Relaxed point defects in BaZnPt (P63/mmc)

Each is one defect in a periodic cell, named by the atoms that it adds and removes. Nearby atoms may have rearranged, and its site needn't be the most stable one. Unless it was free, the lattice is the bulk crystal's, which may come from another functional.

One Ba vacancy (Ba15Pt16Zn16), relaxed in r2SCAN:
47
Lattice="11.092 -3.8424 0 -6.6552 -3.8424 9.1709 -4.4368 -23.0543 18.3418" pbc="T T T"
Zn 8.984 -5.059 2.27
Pt -0.012 -2.65 2.42
Ba -2.219 -3.842 4.585
Ba 2.218 -3.842 4.585
Pt 2.168 -8.995 6.755
Pt 6.738 -8.999 6.75
Zn 4.448 -10.104 6.905
Zn 2.347 -6.466 6.905
Zn -2.156 -6.419 6.888
Pt 0.078 -5.159 6.909
Ba -2.218 -11.527 9.171
Ba 2.273 -11.452 9.171
Ba 0.093 -7.675 9.171
Ba -4.476 -7.617 9.171
Pt 2.211 -14.175 11.433
Pt -2.197 -14.079 11.441
Zn 0.041 -12.802 11.416
Pt -4.418 -10.233 11.441
Pt 0.056 -10.214 11.425
Zn -2.192 -8.933 11.416
Zn 6.681 -16.635 11.456
Zn 4.419 -12.869 11.453
Ba -2.191 -11.512 13.697
Ba 2.191 -19.227 13.816
Ba 0 -15.37 13.756
Ba -4.452 -15.343 13.756
Ba -6.64 -11.554 13.756
Zn 2.192 -21.806 16.097
Pt -0.056 -20.525 16.088
Pt 4.418 -20.506 16.072
Zn -4.419 -17.87 16.059
Zn -0.041 -17.937 16.097
Pt 2.197 -16.66 16.072
Pt -2.211 -16.564 16.08
Zn -6.681 -14.104 16.056
Ba -0.093 -23.064 18.342
Ba -6.616 -19.28 18.342
Ba -2.273 -19.287 18.342
Pt -0.078 -25.58 20.604
Zn -2.347 -24.273 20.608
Zn 2.156 -24.32 20.624
Zn -4.448 -20.635 20.608
Pt -6.738 -21.74 20.762
Pt -2.168 -21.744 20.758
Ba -8.873 -23.055 22.927
Pt 0.012 -28.089 25.092
Zn -8.984 -25.68 25.243

One Pt vacancy (Ba16Pt15Zn16), relaxed in r2SCAN:
47
Lattice="11.092 -3.8424 0 -6.6552 -3.8424 9.1709 -4.4368 -23.0543 18.3418" pbc="T T T"
Zn 8.872 -5.121 2.285
Pt 0.005 -2.559 2.293
Ba 8.869 -7.677 4.555
Ba 2.239 -3.847 4.567
Zn 4.386 -10.218 6.878
Pt 6.607 -8.973 6.878
Pt 2.205 -8.916 6.878
Zn 2.264 -6.377 6.878
Zn -2.228 -6.229 6.878
Pt 0.036 -5.159 6.878
Ba 2.223 -11.535 9.201
Ba 6.601 -11.502 9.162
Ba 0.041 -7.661 9.164
Pt -4.44 -10.248 11.443
Pt -0.005 -10.241 11.431
Zn -2.228 -8.971 11.376
Zn 6.654 -16.648 11.471
Pt -2.213 -14.086 11.464
Pt 2.22 -14.095 11.496
Zn 0.003 -12.806 11.464
Zn 4.438 -12.81 11.471
Ba 6.66 -19.22 13.726
Ba -2.212 -11.507 13.738
Ba -0.054 -15.345 13.765
Ba -6.614 -11.503 13.763
Zn 2.218 -21.832 16.049
Pt 0.022 -20.533 16.049
Pt 4.406 -20.53 16.049
Zn -0.181 -18.035 16.049
Zn -4.438 -17.918 16.049
Pt -2.242 -16.611 16.049
Zn -6.508 -14.185 16.049
Ba 2.213 -19.271 18.333
Ba -4.43 -23.034 18.36
Ba -0.004 -23.046 18.372
Ba -6.635 -19.216 18.36
Ba -2.248 -19.229 18.383
Pt 0.002 -25.623 20.602
Zn -2.215 -24.333 20.635
Zn 2.219 -24.337 20.627
Pt -6.659 -21.775 20.655
Pt -2.223 -21.768 20.667
Zn -4.446 -20.498 20.722
Ba 2.188 -26.914 22.886
Ba -4.442 -23.114 22.936
Pt 0.041 -28.154 25.22
Zn -8.863 -25.624 25.22

One Zn vacancy (Ba16Pt16Zn15), relaxed in r2SCAN:
47
Lattice="11.092 -3.8424 0 -6.6552 -3.8424 9.1709 -4.4368 -23.0543 18.3418" pbc="T T T"
Zn 8.848 -5.184 2.293
Pt -0.002 -2.525 2.293
Ba 4.441 -7.686 4.614
Ba 8.873 -7.682 4.582
Zn -2.212 -6.407 6.842
Zn 4.449 -10.24 6.878
Pt 2.223 -8.963 6.862
Pt 6.662 -8.961 6.878
Zn 2.203 -6.413 6.886
Pt 0.004 -5.12 6.862
Ba 6.656 -11.522 9.142
Ba 2.218 -11.525 9.174
Ba -0.005 -7.688 9.165
Zn 6.736 -16.629 11.464
Pt -2.188 -14.108 11.464
Pt 2.23 -13.859 11.464
Zn -0.042 -12.766 11.464
Zn 4.496 -12.748 11.464
Pt -4.44 -10.248 11.464
Pt -0.039 -10.235 11.464
Zn -2.234 -8.975 11.464
Ba 0.06 -15.409 13.66
Ba 4.386 -15.399 13.654
Ba 6.657 -19.214 13.753
Zn 2.23 -21.767 16.049
Pt 4.444 -20.488 16.049
Zn -0.015 -17.94 16.042
Pt 2.212 -16.654 15.989
Zn -6.655 -14.082 16.013
Pt 0.005 -20.49 16.065
Zn -4.431 -17.934 16.085
Pt -2.214 -16.647 16.065
Ba 0.002 -23.056 18.345
Ba 2.223 -19.214 18.313
Ba -4.441 -22.983 18.438
Ba -6.595 -19.251 18.438
Ba -2.269 -19.241 18.445
Pt -0.01 -25.655 20.635
Zn -2.203 -24.392 20.635
Zn 2.153 -24.326 20.635
Pt -6.852 -21.887 20.635
Pt -2.014 -21.879 20.635
Ba -4.441 -22.983 22.831
Ba 2.213 -26.9 22.933
Ba -2.218 -26.892 22.956
Pt -0.007 -28.181 25.28
Zn -8.873 -25.609 25.256
